Relaxed structures from a DFT study of Sn(NMe2)4 adsorbed on bare NiSi(010), in the setting Pnma, whose b is the shortest axis

They can include metastable forms and reference structures, such as a clean host or a free molecule. Learned potentials proposed many of the starting structures, and made any amorphous part.

A slab (C8H24N4Ni80Si80Sn), relaxed in r2SCAN+rVV10 with the first 64 atoms held:
197
Lattice="15.057 0 0 -1.2938 15.0013 0 0 0 31" pbc="T T F"
Si 0.959 0.353 5
Si 8.488 0.353 5
Si 4.033 0.986 5
Si 11.562 0.986 5
Ni 6.283 1.199 5
Ni 13.811 1.199 5
Ni 0.978 2.612 5
Ni 8.506 2.612 5
Si 4.4 4.103 5
Si 11.929 4.103 5
Si -0.054 4.736 5
Si 7.474 4.736 5
Ni 2.195 4.949 5
Ni 9.724 4.949 5
Ni 4.419 6.363 5
Ni 11.947 6.363 5
Si 0.312 7.853 5
Si 7.841 7.853 5
Si 3.386 8.487 5
Si 10.915 8.487 5
Ni 5.636 8.699 5
Ni 13.165 8.699 5
Ni 0.331 10.113 5
Ni 7.859 10.113 5
Si 3.753 11.604 5
Si 11.282 11.604 5
Si -0.701 12.237 5
Si 6.827 12.237 5
Ni 1.548 12.45 5
Ni 9.077 12.45 5
Ni 3.772 13.863 5
Ni 11.3 13.863 5
Ni 2.463 1.138 6.674
Ni 9.991 1.138 6.674
Ni 4.686 2.551 6.674
Ni 12.215 2.551 6.674
Si 6.936 2.764 6.674
Si 14.464 2.764 6.674
Si 2.482 3.398 6.674
Si 10.01 3.398 6.674
Ni 5.904 4.888 6.674
Ni 13.432 4.888 6.674
Ni 0.599 6.302 6.674
Ni 8.127 6.302 6.674
Si 2.848 6.515 6.674
Si 10.377 6.515 6.674
Si 5.922 7.148 6.674
Si 13.451 7.148 6.674
Ni 1.816 8.639 6.674
Ni 9.344 8.639 6.674
Ni 4.04 10.052 6.674
Ni 11.568 10.052 6.674
Si 6.289 10.265 6.674
Si 13.818 10.265 6.674
Si 1.835 10.898 6.674
Si 9.363 10.898 6.674
Ni 5.257 12.389 6.674
Ni 12.785 12.389 6.674
Ni -0.048 13.802 6.674
Ni 7.48 13.802 6.674
Si 2.201 14.015 6.674
Si 9.73 14.015 6.674
Si 5.275 14.649 6.674
Si 12.804 14.649 6.674
Si 8.364 0.487 8.194
Si 11.691 0.86 8.181
Si 11.803 4.241 8.18
Si 0.075 4.614 8.179
Si 0.175 7.977 8.183
Si 3.521 8.368 8.18
Si 3.63 11.725 8.186
Si 6.949 12.129 8.191
Ni 2.294 4.901 8.348
Si 1.048 0.288 8.425
Si 3.961 1.072 8.426
Ni 13.913 1.144 8.358
Ni 6.219 1.286 8.36
Ni 1.068 2.555 8.372
Ni 8.453 2.734 8.403
Si 4.489 4.04 8.422
Si 7.411 4.827 8.414
Ni 9.671 5.039 8.375
Ni 4.509 6.304 8.361
Ni 11.899 6.469 8.371
Si 7.928 7.807 8.401
Si 10.847 8.56 8.424
Ni 5.736 8.659 8.357
Ni 13.098 8.781 8.352
Ni 7.943 10.068 8.364
Ni 0.258 10.207 8.399
Si 11.365 11.525 8.433
Si -0.776 12.31 8.42
Ni 9.171 12.399 8.367
Ni 1.483 12.527 8.378
Ni 11.385 13.796 8.377
Ni 3.716 13.96 8.351
Ni 10.021 1.165 9.607
Ni 12.217 2.57 9.568
Ni 13.462 4.902 9.605
Ni 0.59 6.315 9.584
Ni 1.837 8.621 9.596
Ni 4.038 10.063 9.606
Ni 5.266 12.39 9.619
Ni 7.464 13.827 9.613
Si 14.427 2.848 9.898
Si 2.815 6.579 9.897
Si 6.252 10.359 9.908
Si 1.934 10.856 9.896
Si 9.677 14.11 9.9
Si 5.346 14.626 9.907
Si 10.139 3.438 9.992
Si 13.524 7.17 9.969
Si 6.93 2.639 10.185
Si 2.401 3.433 10.172
Ni 5.979 4.883 10.244
Ni 8.103 6.388 10.202
Si 10.427 6.368 10.225
Si 5.812 7.166 10.167
Ni 9.413 8.601 10.242
Si 9.25 10.897 10.182
Ni 12.848 12.348 10.248
Ni -0.061 13.863 10.249
Si 2.239 13.953 10.166
Si 12.725 14.651 10.172
Ni 2.533 1.137 10.258
Ni 4.66 2.629 10.258
Si 13.793 10.004 10.265
Ni 11.513 10.096 10.266
Ni 13.499 1.53 11.494
Ni 8.845 2.316 11.477
Si 12.24 3.731 11.517
Si 7.952 4.443 11.463
Ni 1.886 5.29 11.515
Si 0.621 7.496 11.52
Si 7.507 8.245 11.548
Ni 5.321 9.038 11.503
Ni 0.716 9.818 11.49
Si -0.302 11.907 11.509
Ni 8.762 12.783 11.499
Ni 4.124 13.591 11.519
Si 8.736 0.001 11.586
Si 0.646 0.712 11.613
Si 4.404 0.711 11.645
Ni 6.615 0.968 11.644
Si 11.194 1.199 11.576
Ni 0.742 2.933 11.603
Si 4.091 4.463 11.637
Si -0.409 4.973 11.573
Ni 12.361 6.037 11.569
Ni 4.172 6.684 11.617
Si 3.027 8.714 11.574
Ni 7.595 10.461 11.642
Si 4.004 11.264 11.572
Si 10.949 11.962 11.585
Ni 1.885 12.248 11.588
Si 6.448 12.488 11.591
Ni 11.06 14.178 11.599
Si 11.244 8.166 11.709
Ni 10.145 4.745 11.88
Ni 13.551 8.383 11.86
H 8.632 7.015 13.499
H 11.91 10.271 13.65
N 9.969 5.402 13.767
H 7.846 5.456 13.825
N 13.285 8.683 13.831
H 13.593 10.777 13.87
C 8.718 6.088 14.076
H 9.898 9.605 14.103
H 12.93 4.276 14.172
Sn 11.586 7.087 14.161
H 0.273 9.071 14.236
C 12.839 10.028 14.17
H 10.942 3.637 14.429
H -0.226 7.381 14.445
H 9.18 3.586 14.513
C -0.541 8.418 14.581
C 10.058 4.231 14.653
H 14.413 4.879 14.912
C 13.337 4.703 15.089
H 8.642 6.342 15.138
H 8.588 8.981 15.109
C 9.654 9.272 15.115
H 12.665 10.134 15.248
N 12.628 5.897 15.477
N 10.515 8.194 15.538
H -0.688 8.607 15.65
H 10.103 4.537 15.705
H 9.745 10.141 15.784
H 13.26 3.939 15.878
C 13.18 6.457 16.693
H 14.276 6.54 16.658
H 9.006 7.46 16.84
C 10.094 7.638 16.804
H 12.771 7.447 16.896
H 10.595 6.691 17.007
H 12.933 5.811 17.55
H 10.325 8.325 17.633

A slab (C8H24N4Ni80Si80Sn), relaxed in r2SCAN+rVV10 with the first 64 atoms held:
197
Lattice="15.057 0 0 -1.2938 15.0013 0 0 0 31" pbc="T T F"
Si 0.959 0.353 5
Si 8.488 0.353 5
Si 4.033 0.986 5
Si 11.562 0.986 5
Ni 6.283 1.199 5
Ni 13.811 1.199 5
Ni 0.978 2.612 5
Ni 8.506 2.612 5
Si 4.4 4.103 5
Si 11.929 4.103 5
Si -0.054 4.736 5
Si 7.474 4.736 5
Ni 2.195 4.949 5
Ni 9.724 4.949 5
Ni 4.419 6.363 5
Ni 11.947 6.363 5
Si 0.312 7.853 5
Si 7.841 7.853 5
Si 3.386 8.487 5
Si 10.915 8.487 5
Ni 5.636 8.699 5
Ni 13.165 8.699 5
Ni 0.331 10.113 5
Ni 7.859 10.113 5
Si 3.753 11.604 5
Si 11.282 11.604 5
Si -0.701 12.237 5
Si 6.827 12.237 5
Ni 1.548 12.45 5
Ni 9.077 12.45 5
Ni 3.772 13.863 5
Ni 11.3 13.863 5
Ni 2.463 1.138 6.674
Ni 9.991 1.138 6.674
Ni 4.686 2.551 6.674
Ni 12.215 2.551 6.674
Si 6.936 2.764 6.674
Si 14.464 2.764 6.674
Si 2.482 3.398 6.674
Si 10.01 3.398 6.674
Ni 5.904 4.888 6.674
Ni 13.432 4.888 6.674
Ni 0.599 6.302 6.674
Ni 8.127 6.302 6.674
Si 2.848 6.515 6.674
Si 10.377 6.515 6.674
Si 5.922 7.148 6.674
Si 13.451 7.148 6.674
Ni 1.816 8.639 6.674
Ni 9.344 8.639 6.674
Ni 4.04 10.052 6.674
Ni 11.568 10.052 6.674
Si 6.289 10.265 6.674
Si 13.818 10.265 6.674
Si 1.835 10.898 6.674
Si 9.363 10.898 6.674
Ni 5.257 12.389 6.674
Ni 12.785 12.389 6.674
Ni -0.048 13.802 6.674
Ni 7.48 13.802 6.674
Si 2.201 14.015 6.674
Si 9.73 14.015 6.674
Si 5.275 14.649 6.674
Si 12.804 14.649 6.674
Si 8.411 0.428 8.247
Si 0.211 7.935 8.206
Si 3.475 8.396 8.208
Si 3.67 11.687 8.221
Si 6.917 12.168 8.225
Si 11.677 0.983 8.291
Si 11.895 4.116 8.32
Si -0.035 4.637 8.298
Ni 4.469 6.318 8.342
Ni 5.692 8.689 8.316
Ni 13.113 8.754 8.312
Ni 7.913 10.094 8.342
Ni 0.308 10.171 8.345
Ni 9.134 12.44 8.312
Ni 3.742 13.927 8.344
Si 1.054 0.315 8.424
Si 3.966 1.037 8.427
Ni 6.235 1.247 8.352
Ni 13.904 1.18 8.41
Ni 1.015 2.574 8.367
Ni 8.469 2.671 8.361
Si 4.425 4.055 8.394
Si 7.437 4.802 8.4
Ni 2.225 4.886 8.389
Ni 9.701 4.985 8.398
Ni 11.903 6.394 8.356
Si 7.87 7.837 8.372
Si 10.86 8.551 8.382
Si 11.337 11.598 8.376
Si -0.726 12.282 8.378
Ni 1.526 12.497 8.354
Ni 11.378 13.858 8.362
Ni 0.579 6.326 9.723
Ni 1.819 8.612 9.695
Ni 4.04 10.046 9.69
Ni 5.276 12.378 9.707
Ni 10.005 1.128 9.774
Ni 7.481 13.811 9.76
Ni 13.407 4.866 9.905
Si 2.821 6.586 9.899
Si 13.484 7.145 9.906
Si 6.263 10.319 9.934
Si 1.928 10.852 9.932
Si 9.707 14.016 9.911
Si 5.35 14.621 9.937
Ni 12.217 2.577 10.046
Si 10.063 3.36 9.969
Si 10.332 6.621 10.042
Si 6.889 2.73 10.09
Si 14.494 2.783 10.092
Ni 5.902 4.921 10.135
Si 5.839 7.226 10.105
Ni 9.324 8.702 10.14
Ni 11.54 10.108 10.106
Si 13.815 10.157 10.073
Si 9.289 10.96 10.092
Ni 0.012 13.794 10.145
Si 12.877 14.631 10.142
Ni 4.634 2.58 10.18
Si 2.292 3.317 10.208
Ni 8.054 6.414 10.165
Ni 12.865 12.346 10.159
Si 2.288 13.901 10.153
Ni 2.543 1.049 10.318
Ni 9.81 4.973 11.421
Si 11.461 0.892 11.514
Ni 8.631 2.514 11.471
Si -0.179 5.012 11.544
Ni 2.062 5.181 11.46
Ni 12.05 6.384 11.455
Ni 0.611 9.848 11.493
Si -0.321 11.914 11.455
Ni 11.227 13.928 11.501
Si 8.76 0.161 11.636
Si 4.419 0.721 11.615
Ni 6.592 1.048 11.604
Si 4.168 4.372 11.567
Si 7.646 4.582 11.6
Ni 4.258 6.609 11.562
Si 0.315 7.595 11.638
Si 7.55 8.161 11.644
Si 3.077 8.616 11.603
Ni 13.306 8.596 11.565
Ni 5.361 9.006 11.557
Ni 7.691 10.377 11.591
Si 4.005 11.279 11.622
Si 11.041 11.747 11.644
Ni 1.873 12.245 11.631
Si 6.557 12.423 11.617
Ni 8.881 12.67 11.551
Ni 4.122 13.607 11.551
Ni 13.734 1.255 11.653
Si 11.908 4.147 11.714
Si 11.059 8.426 11.689
Si 0.833 0.482 11.839
Ni 0.746 2.94 11.927
N -0.28 14.635 13.388
H 13.85 12.729 13.493
H 1.262 13.17 13.478
N 12.187 3.801 13.576
H 12.743 14.111 13.592
H 1.81 14.853 13.596
H 10.959 2.062 13.756
H 10.078 3.595 13.805
H 13.035 5.737 13.844
Sn 13.921 2.237 13.932
C 13.735 13.764 13.888
C 0.999 14.182 13.878
N 0.855 3.184 13.987
C 10.999 3.091 14.122
H -0.054 5.096 14.188
H 2.075 1.495 14.31
H 2.931 3.045 14.26
H 1.699 5.1 14.316
C 12.298 5.085 14.317
H 11.338 5.609 14.32
C 2.016 2.536 14.597
C 0.795 4.529 14.569
H 13.789 13.686 14.979
H 0.979 14.087 14.97
H 11.039 3.076 15.209
H 12.605 4.888 15.348
H 1.982 2.605 15.693
H 0.712 4.464 15.662
H 0.458 0.822 15.815
N 13.881 2.143 16.028
C 14.703 1.042 16.51
H 14.132 0.112 16.663
H 12.247 3.274 16.73
H 12.001 1.516 16.866
C 12.749 2.325 16.912
H 0.097 1.309 17.476
H 13.116 2.359 17.946

A slab (C8H24N4Ni80Si80Sn), relaxed in r2SCAN+rVV10 with the first 64 atoms held:
197
Lattice="15.057 0 0 -1.2938 15.0013 0 0 0 31" pbc="T T F"
Si 0.959 0.353 5
Si 8.488 0.353 5
Si 4.033 0.986 5
Si 11.562 0.986 5
Ni 6.283 1.199 5
Ni 13.811 1.199 5
Ni 0.978 2.612 5
Ni 8.506 2.612 5
Si 4.4 4.103 5
Si 11.929 4.103 5
Si -0.054 4.736 5
Si 7.474 4.736 5
Ni 2.195 4.949 5
Ni 9.724 4.949 5
Ni 4.419 6.363 5
Ni 11.947 6.363 5
Si 0.312 7.853 5
Si 7.841 7.853 5
Si 3.386 8.487 5
Si 10.915 8.487 5
Ni 5.636 8.699 5
Ni 13.165 8.699 5
Ni 0.331 10.113 5
Ni 7.859 10.113 5
Si 3.753 11.604 5
Si 11.282 11.604 5
Si -0.701 12.237 5
Si 6.827 12.237 5
Ni 1.548 12.45 5
Ni 9.077 12.45 5
Ni 3.772 13.863 5
Ni 11.3 13.863 5
Ni 2.463 1.138 6.674
Ni 9.991 1.138 6.674
Ni 4.686 2.551 6.674
Ni 12.215 2.551 6.674
Si 6.936 2.764 6.674
Si 14.464 2.764 6.674
Si 2.482 3.398 6.674
Si 10.01 3.398 6.674
Ni 5.904 4.888 6.674
Ni 13.432 4.888 6.674
Ni 0.599 6.302 6.674
Ni 8.127 6.302 6.674
Si 2.848 6.515 6.674
Si 10.377 6.515 6.674
Si 5.922 7.148 6.674
Si 13.451 7.148 6.674
Ni 1.816 8.639 6.674
Ni 9.344 8.639 6.674
Ni 4.04 10.052 6.674
Ni 11.568 10.052 6.674
Si 6.289 10.265 6.674
Si 13.818 10.265 6.674
Si 1.835 10.898 6.674
Si 9.363 10.898 6.674
Ni 5.257 12.389 6.674
Ni 12.785 12.389 6.674
Ni -0.048 13.802 6.674
Ni 7.48 13.802 6.674
Si 2.201 14.015 6.674
Si 9.73 14.015 6.674
Si 5.275 14.649 6.674
Si 12.804 14.649 6.674
Si 8.355 0.471 8.179
Si 11.698 0.873 8.184
Si 11.81 4.228 8.192
Si 0.064 4.625 8.193
Si 0.181 7.969 8.19
Si 3.524 8.363 8.184
Si 3.624 11.733 8.176
Si 6.969 12.117 8.184
Ni 13.916 1.16 8.349
Ni 2.286 4.902 8.349
Ni 3.719 13.964 8.346
Si 1.052 0.303 8.414
Si 3.962 1.073 8.424
Ni 6.215 1.282 8.355
Ni 1.065 2.566 8.367
Ni 8.447 2.705 8.359
Si 4.483 4.042 8.422
Si 7.408 4.815 8.414
Ni 9.666 5.027 8.372
Ni 4.509 6.303 8.377
Ni 11.883 6.466 8.389
Si 7.927 7.796 8.415
Ni 5.746 8.647 8.378
Si 10.83 8.571 8.433
Ni 13.095 8.784 8.375
Ni 7.958 10.056 8.384
Ni 0.274 10.208 8.366
Si 11.374 11.537 8.43
Si -0.778 12.321 8.429
Ni 9.19 12.388 8.396
Ni 1.483 12.538 8.381
Ni 11.394 13.807 8.381
Ni 10.002 1.13 9.594
Ni 12.219 2.567 9.616
Ni 13.447 4.884 9.64
Ni 0.587 6.313 9.62
Ni 1.834 8.627 9.599
Ni 4.036 10.071 9.58
Ni 5.273 12.39 9.597
Ni 7.462 13.821 9.604
Si 14.437 2.844 9.914
Si 10.102 3.353 9.89
Si 2.805 6.581 9.899
Si 13.53 7.122 9.913
Si 6.255 10.351 9.895
Si 1.939 10.86 9.893
Si 9.681 14.1 9.886
Si 5.351 14.627 9.903
Si 6.942 2.631 10.161
Si 2.392 3.43 10.171
Ni 5.968 4.879 10.245
Ni 8.116 6.346 10.206
Si 10.396 6.499 10.188
Si 5.887 7.179 10.182
Si 13.826 10.165 10.171
Si 9.337 10.899 10.218
Ni -0.042 13.897 10.236
Si 2.259 13.954 10.167
Si 12.744 14.674 10.16
Ni 2.548 1.138 10.26
Ni 4.661 2.627 10.252
Ni 9.365 8.613 10.272
Ni 11.559 10.106 10.253
Ni 12.852 12.384 10.275
Ni 13.512 1.514 11.502
Ni 8.865 2.318 11.486
Si 7.868 4.412 11.512
Ni 1.89 5.287 11.524
Ni 12.26 6.141 11.503
Si 3.046 8.7 11.549
Ni 5.345 9.039 11.462
Ni 0.679 9.835 11.471
Si -0.262 11.976 11.497
Si 6.499 12.453 11.54
Ni 8.805 12.753 11.459
Ni 4.144 13.585 11.515
Si 0.664 0.709 11.629
Si 4.423 0.711 11.648
Ni 6.633 0.971 11.637
Si 11.21 1.198 11.553
Ni 0.753 2.927 11.619
Si 12.183 3.796 11.565
Si 4.088 4.46 11.625
Ni 10.055 4.754 11.566
Si -0.412 4.947 11.601
Ni 4.204 6.672 11.578
Si 0.551 7.516 11.574
Ni 13.479 8.491 11.624
Ni 7.637 10.394 11.601
Si 4.045 11.253 11.562
Ni 1.926 12.245 11.592
Ni 11.076 14.165 11.557
Si 7.456 14.994 11.587
Si 11.226 8.301 11.717
Si 11.054 11.907 11.749
Si 7.56 8.121 11.791
H 9.498 6.506 13.348
H 13.249 10.639 13.308
N 7.631 7.492 13.416
N 11.304 11.436 13.547
H 7.385 10.164 13.767
H 13.205 12.337 13.841
H 5.756 8.317 13.904
C 12.725 11.357 13.943
H 8.182 5.548 14.037
C 8.597 6.566 13.966
Sn 10.364 9.346 14.009
H 5.904 6.579 14.227
H 13.334 8.685 14.2
H 9.586 12.496 14.209
H 11.085 13.444 14.212
C 6.441 7.54 14.25
C 10.655 12.454 14.412
H 12.869 7.067 14.728
H 7.641 11.641 14.714
C 7.63 10.541 14.771
H 8.881 6.873 14.981
C 12.924 8.121 15.045
H 12.8 11.026 14.982
H 6.723 7.755 15.288
N 8.872 9.986 15.252
H 6.796 10.259 15.428
N 11.642 8.649 15.48
H 10.828 12.201 15.459
H 13.659 8.185 15.858
H 11.088 6.733 16.23
C 11.093 7.795 16.522
C 9.174 10.477 16.586
H 9.017 11.563 16.662
H 10.07 8.078 16.772
H 10.205 10.264 16.867
H 8.513 10.004 17.328
H 11.697 7.874 17.436

A slab (C8H24N4Ni80Si80Sn), relaxed in r2SCAN+rVV10 with the first 64 atoms held:
197
Lattice="15.057 0 0 -1.2938 15.0013 0 0 0 31" pbc="T T F"
Si 0.959 0.353 5
Si 8.488 0.353 5
Si 4.033 0.986 5
Si 11.562 0.986 5
Ni 6.283 1.199 5
Ni 13.811 1.199 5
Ni 0.978 2.612 5
Ni 8.506 2.612 5
Si 4.4 4.103 5
Si 11.929 4.103 5
Si -0.054 4.736 5
Si 7.474 4.736 5
Ni 2.195 4.949 5
Ni 9.724 4.949 5
Ni 4.419 6.363 5
Ni 11.947 6.363 5
Si 0.312 7.853 5
Si 7.841 7.853 5
Si 3.386 8.487 5
Si 10.915 8.487 5
Ni 5.636 8.699 5
Ni 13.165 8.699 5
Ni 0.331 10.113 5
Ni 7.859 10.113 5
Si 3.753 11.604 5
Si 11.282 11.604 5
Si -0.701 12.237 5
Si 6.827 12.237 5
Ni 1.548 12.45 5
Ni 9.077 12.45 5
Ni 3.772 13.863 5
Ni 11.3 13.863 5
Ni 2.463 1.138 6.674
Ni 9.991 1.138 6.674
Ni 4.686 2.551 6.674
Ni 12.215 2.551 6.674
Si 6.936 2.764 6.674
Si 14.464 2.764 6.674
Si 2.482 3.398 6.674
Si 10.01 3.398 6.674
Ni 5.904 4.888 6.674
Ni 13.432 4.888 6.674
Ni 0.599 6.302 6.674
Ni 8.127 6.302 6.674
Si 2.848 6.515 6.674
Si 10.377 6.515 6.674
Si 5.922 7.148 6.674
Si 13.451 7.148 6.674
Ni 1.816 8.639 6.674
Ni 9.344 8.639 6.674
Ni 4.04 10.052 6.674
Ni 11.568 10.052 6.674
Si 6.289 10.265 6.674
Si 13.818 10.265 6.674
Si 1.835 10.898 6.674
Si 9.363 10.898 6.674
Ni 5.257 12.389 6.674
Ni 12.785 12.389 6.674
Ni -0.048 13.802 6.674
Ni 7.48 13.802 6.674
Si 2.201 14.015 6.674
Si 9.73 14.015 6.674
Si 5.275 14.649 6.674
Si 12.804 14.649 6.674
Si 0.821 0.491 8.167
Si 4.173 0.867 8.176
Si 4.271 4.244 8.181
Si 7.622 4.617 8.174
Si 7.699 7.98 8.184
Si 11.053 8.355 8.172
Si 11.144 11.734 8.173
Si -0.557 12.116 8.177
Ni 11.246 13.97 8.341
Si 8.585 0.273 8.444
Ni 6.393 1.146 8.362
Si 11.493 1.079 8.421
Ni 13.744 1.296 8.367
Ni 8.605 2.549 8.376
Ni 0.92 2.719 8.35
Si 12.023 4.035 8.426
Si -0.126 4.823 8.425
Ni 9.83 4.905 8.35
Ni 2.13 5.043 8.373
Ni 12.042 6.298 8.356
Ni 4.361 6.485 8.388
Si 0.417 7.791 8.42
Si 3.3 8.579 8.448
Ni 13.276 8.642 8.368
Ni 5.558 8.792 8.377
Ni 0.43 10.054 8.389
Ni 7.785 10.214 8.379
Si 3.861 11.522 8.45
Ni 1.664 12.387 8.388
Ni 9 12.538 8.387
Ni 3.87 13.797 8.384
Si 6.731 12.323 8.46
Ni 2.473 1.144 9.582
Ni 4.681 2.574 9.584
Ni 5.943 4.899 9.564
Ni 8.118 6.327 9.609
Ni 9.368 8.603 9.585
Ni 11.56 10.058 9.572
Ni 12.796 12.398 9.578
Ni -0.071 13.835 9.567
Si 6.896 2.861 9.886
Si 2.562 3.37 9.891
Si 10.349 6.576 9.905
Si 6.002 7.17 9.946
Si 13.76 10.367 9.882
Si 9.45 10.833 9.867
Si 2.147 14.116 9.867
Si 12.882 14.633 9.893
Si 14.505 2.679 10.176
Si 9.949 3.445 10.169
Ni 0.589 6.372 10.24
Si 2.896 6.444 10.184
Si 13.308 7.133 10.172
Si 6.3 10.202 10.192
Si 1.8 10.92 10.2
Si 9.767 13.976 10.152
Si 5.214 14.644 10.169
Ni 10.076 1.149 10.252
Ni 12.209 2.633 10.262
Ni 13.512 4.869 10.261
Ni 1.913 8.614 10.331
Ni 3.995 10.096 10.299
Ni 7.473 13.855 10.306
Ni 5.31 12.356 10.355
Ni 8.22 9.823 11.446
Ni 1.226 12.818 11.441
Ni 5.982 1.516 11.464
Ni 1.354 2.326 11.509
Si 7.112 4.955 11.545
Ni 9.415 5.289 11.523
Ni 4.832 6.028 11.465
Si -0.061 8.265 11.468
Ni 12.825 9.047 11.48
Si 11.551 11.258 11.538
Ni 9.444 12.248 11.518
Si -1.073 12.502 11.546
Ni 11.661 13.585 11.489
Si 1.223 0.006 11.557
Si 8.195 0.729 11.583
Si 11.952 0.719 11.639
Ni 14.159 0.988 11.611
Si 3.668 1.229 11.552
Ni 8.281 2.938 11.582
Si 4.655 3.74 11.562
Si 0.341 4.45 11.624
Ni 2.54 4.738 11.597
Ni 11.683 6.687 11.645
Si 8.043 7.528 11.556
Si 10.524 8.704 11.573
Ni 0.083 10.471 11.576
Ni 3.52 14.202 11.565
Si 11.622 4.46 11.661
Ni 5.901 8.558 11.736
Si 3.424 11.967 11.731
Si 7.225 11.974 11.719
Si 3.687 8.037 11.901
H 2.11 9.888 13.221
N 3.506 11.439 13.545
N 6.867 11.921 13.544
H 5.908 13.811 13.491
N 3.223 7.782 13.601
H 1.144 8.189 13.613
Sn 5.356 10.074 13.692
H 1.564 6.491 13.88
C 2.301 10.67 13.947
H 4.12 13.448 13.905
H 8.261 10.359 13.955
H 1.438 11.344 13.963
H 5.174 7.103 14.094
C 1.876 7.528 14.08
C 6.609 13.259 14.113
H 7.546 13.827 14.144
H 8.908 11.991 14.156
H 3.902 5.898 14.319
C 8.019 11.366 14.305
C 4.138 6.968 14.409
C 3.538 12.666 14.388
H 2.521 13.046 14.505
H 2.433 10.219 14.931
H 6.223 13.17 15.132
H 1.829 7.691 15.163
H 7.213 8.691 15.346
H 7.759 11.338 15.365
H 3.966 12.458 15.369
H 4.044 7.255 15.463
N 5.535 9.918 15.746
C 6.525 8.935 16.161
H 6.066 7.991 16.491
H 3.782 10.827 16.488
C 4.508 10.061 16.753
H 3.956 9.125 16.939
H 7.126 9.318 16.997
H 4.958 10.359 17.711
